Relaxed structures: Ag2ZnSiTe4

In Ag2ZnSiTe4, every Ag atom was replaced by Na, Cu or Au. Each began in the structure of Ag2ZnSiTe4, and the atoms and the lattice relaxed within its symmetry.

Ag2ZnSiTe4 (I-4), relaxed in r2SCAN+rVV10 (our DFT code):
{"group": "I-4", "cell": {"a": 6.297, "c": 11.84}, "sites": [["Ag", "2a", 0, 0, 0], ["Ag", "2d", 0, 0.5, 0.75], ["Si", "2c", 0, 0.5, 0.25], ["Te", "8g", 0.2243, 0.2593, 0.3731], ["Zn", "2b", 0, 0, 0.5]]}

Ag2ZnSiTe4 (I-4), relaxed in MS0 (VASP):
{"group": "I-4", "cell": {"a": 6.252, "c": 11.978}, "sites": [["Ag", "2a", 0, 0, 0], ["Ag", "2d", 0, 0.5, 0.75], ["Si", "2c", 0, 0.5, 0.25], ["Te", "8g", 0.2289, 0.2593, 0.3731], ["Zn", "2b", 0, 0, 0.5]]}

Ag2ZnSiTe4 (I-4), relaxed in B1WC (VASP):
{"group": "I-4", "cell": {"a": 6.237, "c": 11.849}, "sites": [["Ag", "2a", 0, 0, 0], ["Ag", "2d", 0, 0.5, 0.75], ["Si", "2c", 0, 0.5, 0.25], ["Te", "8g", 0.2262, 0.2594, 0.3729], ["Zn", "2b", 0, 0, 0.5]]}

Na2ZnSiTe4 (I-4), relaxed in r2SCAN+rVV10 (our DFT code):
{"group": "I-4", "cell": {"a": 7.195, "c": 9.85}, "sites": [["Na", "2a", 0, 0, 0], ["Na", "2d", 0, 0.5, 0.75], ["Si", "2c", 0, 0.5, 0.25], ["Te", "8g", 0.1885, 0.2658, 0.3802], ["Zn", "2b", 0, 0, 0.5]]}

Na2ZnSiTe4 (I-4), relaxed in MS0 (VASP):
{"group": "I-4", "cell": {"a": 7.08, "c": 10.592}, "sites": [["Na", "2a", 0, 0, 0], ["Na", "2d", 0, 0.5, 0.75], ["Si", "2c", 0, 0.5, 0.25], ["Te", "8g", 0.1872, 0.2643, 0.3774], ["Zn", "2b", 0, 0, 0.5]]}

Cu2ZnSiTe4 (I-4), relaxed in r2SCAN (our DFT code):
{"group": "I-4", "cell": {"a": 5.986, "c": 11.87}, "sites": [["Cu", "2a", 0, 0, 0], ["Cu", "2d", 0, 0.5, 0.75], ["Si", "2c", 0, 0.5, 0.25], ["Te", "8g", 0.2423, 0.7537, 0.1265], ["Zn", "2b", 0, 0, 0.5]]}

Cu2ZnSiTe4 (I-4), relaxed in r2SCAN+rVV10 (our DFT code):
{"group": "I-4", "cell": {"a": 5.954, "c": 11.811}, "sites": [["Cu", "2a", 0, 0, 0], ["Cu", "2d", 0, 0.5, 0.75], ["Si", "2c", 0, 0.5, 0.25], ["Te", "8g", 0.2428, 0.7543, 0.1263], ["Zn", "2b", 0, 0, 0.5]]}

Cu2ZnSiTe4 (I-4), relaxed in MS0 (VASP):
{"group": "I-4", "cell": {"a": 5.939, "c": 11.81}, "sites": [["Cu", "2a", 0, 0, 0], ["Cu", "2d", 0, 0.5, 0.75], ["Si", "2c", 0, 0.5, 0.25], ["Te", "8g", 0.2426, 0.2428, 0.8738], ["Zn", "2b", 0, 0, 0.5]]}

Cu2ZnSiTe4 (I-4), relaxed in HSE06 (VASP):
{"group": "I-4", "cell": {"a": 6.019, "c": 11.89}, "sites": [["Cu", "2a", 0, 0, 0], ["Cu", "2d", 0, 0.5, 0.75], ["Si", "2c", 0, 0.5, 0.25], ["Te", "8g", 0.2395, 0.7494, 0.1274], ["Zn", "2b", 0, 0, 0.5]]}

Au2ZnSiTe4 (I-4), relaxed in PBEsol (our DFT code):
{"group": "I-4", "cell": {"a": 6.157, "c": 12.061}, "sites": [["Au", "2a", 0, 0, 0], ["Au", "2d", 0, 0.5, 0.75], ["Si", "2c", 0, 0.5, 0.25], ["Te", "8g", 0.2352, 0.2562, 0.3734], ["Zn", "2b", 0, 0, 0.5]]}

Au2ZnSiTe4 (I-4), relaxed in r2SCAN+rVV10 (our DFT code):
{"group": "I-4", "cell": {"a": 6.181, "c": 12.024}, "sites": [["Au", "2a", 0, 0, 0], ["Au", "2d", 0, 0.5, 0.75], ["Si", "2c", 0, 0.5, 0.25], ["Te", "8g", 0.2325, 0.2573, 0.3731], ["Zn", "2b", 0, 0, 0.5]]}

Au2ZnSiTe4 (I-4), relaxed in MS0 (VASP):
{"group": "I-4", "cell": {"a": 6.129, "c": 12.097}, "sites": [["Au", "2a", 0, 0, 0], ["Au", "2d", 0, 0.5, 0.75], ["Si", "2c", 0, 0.5, 0.25], ["Te", "8g", 0.2395, 0.2568, 0.3732], ["Zn", "2b", 0, 0, 0.5]]}

Au2ZnSiTe4 (I-4), relaxed in B1WC (VASP):
{"group": "I-4", "cell": {"a": 6.138, "c": 12.004}, "sites": [["Au", "2a", 0, 0, 0], ["Au", "2d", 0, 0.5, 0.75], ["Si", "2c", 0, 0.5, 0.25], ["Te", "8g", 0.2335, 0.2576, 0.3729], ["Zn", "2b", 0, 0, 0.5]]}

Au2ZnSiTe4 (I-4), held on the lattice of Ag2ZnSiTe4, relaxed in r2SCAN (our DFT code):
{"group": "I-4", "cell": {"a": 6.334, "c": 11.918}, "sites": [["Au", "2a", 0, 0, 0], ["Au", "2d", 0, 0.5, 0.75], ["Si", "2c", 0, 0.5, 0.25], ["Te", "8g", 0.2318, 0.2589, 0.3729], ["Zn", "2b", 0, 0, 0.5]]}

Au2ZnSiTe4 (I-4), held on the lattice of Ag2ZnSiTe4, relaxed in PBEsol (our DFT code):
{"group": "I-4", "cell": {"a": 6.233, "c": 11.917}, "sites": [["Au", "2a", 0, 0, 0], ["Au", "2d", 0, 0.5, 0.75], ["Si", "2c", 0, 0.5, 0.25], ["Te", "8g", 0.2351, 0.2567, 0.3735], ["Zn", "2b", 0, 0, 0.5]]}

Au2ZnSiTe4 (I-4), held on the lattice of Ag2ZnSiTe4, relaxed in r2SCAN+rVV10 (our DFT code):
{"group": "I-4", "cell": {"a": 6.297, "c": 11.84}, "sites": [["Au", "2a", 0, 0, 0], ["Au", "2d", 0, 0.5, 0.75], ["Si", "2c", 0, 0.5, 0.25], ["Te", "8g", 0.2321, 0.2581, 0.3732], ["Zn", "2b", 0, 0, 0.5]]}

Au2ZnSiTe4 (I-4), held on the lattice of Ag2ZnSiTe4, relaxed in MS0 (VASP):
{"group": "I-4", "cell": {"a": 6.252, "c": 11.977}, "sites": [["Au", "2a", 0, 0, 0], ["Au", "2d", 0, 0.5, 0.75], ["Si", "2c", 0, 0.5, 0.25], ["Te", "8g", 0.2397, 0.2579, 0.3731], ["Zn", "2b", 0, 0, 0.5]]}

Au2ZnSiTe4 (I-4), held on the lattice of Ag2ZnSiTe4, relaxed in HSE06 (VASP):
{"group": "I-4", "cell": {"a": 6.345, "c": 11.959}, "sites": [["Au", "2a", 0, 0, 0], ["Au", "2d", 0, 0.5, 0.75], ["Si", "2c", 0, 0.5, 0.25], ["Te", "8g", 0.2311, 0.2612, 0.3721], ["Zn", "2b", 0, 0, 0.5]]}
